Relaxed surfaces of MgC8Si8 (R-3m)

Miller indices refer to the conventional cell with roughly a = 3.1 Å, c = 66.1 Å. A slab's termination, or an adsorbate's site, needn't be the most stable one. Unless it was free, the lattice is the bulk crystal's, which may come from another functional.

A (0001) slab (16 C, 2 Mg and 16 Si atoms), relaxed in r2SCAN:
34
Lattice="3.0708 0 0 0 5.3189 0 0 0 36.4091" pbc="T T F"
Mg 0 5.237 7.483
C 1.535 0.842 8.767
C 0 3.572 8.839
Si 0 1.813 9.355
Si 1.535 4.378 9.492
C 0 1.767 11.293
C 1.535 4.429 11.372
Si 1.535 0.89 11.941
Si 0 3.533 11.963
C 1.535 0.887 13.845
C 0 3.537 13.856
Si 0 1.768 14.482
Si 1.535 4.429 14.476
C 0 1.77 16.379
C 1.535 4.431 16.376
Si 1.535 0.884 17.015
Si 0 3.544 17.013
Si 1.535 0.889 19.394
Si 0 3.547 19.396
C 0 0.003 20.03
C 1.535 2.661 20.034
Si 0 0.005 21.928
Si 1.535 2.662 21.933
C 1.535 0.886 22.564
C 0 3.554 22.553
Si 0 3.559 24.446
Si 1.535 0.883 24.468
C 1.535 2.663 25.037
C 0 0.006 25.116
Si 1.535 2.713 26.917
Si 0 5.279 27.054
C 1.535 0.931 27.642
C 0 3.52 27.57
Mg 0 1.855 28.926

A (0001) slab (8 C, 1 Mg and 8 Si atoms), relaxed in r2SCAN:
17
Lattice="3.0708 0 0 -1.5354 2.6594 0 0 0 34.0286" pbc="T T F"
Si 0 0 7.158
C 0 1.773 7.78
Si 0 1.773 9.69
C 0 0 10.325
Si 0 0 12.219
C 0 1.773 12.852
Si 0 1.773 14.743
C 0 0 15.427
Mg 1.535 0.886 17.014
C 0 1.773 18.601
Si 0 0 19.286
C 0 0 21.176
Si 0 1.773 21.81
C 0 1.773 23.704
Si 0 0 24.338
C 0 0 26.249
Si 0 1.773 26.871
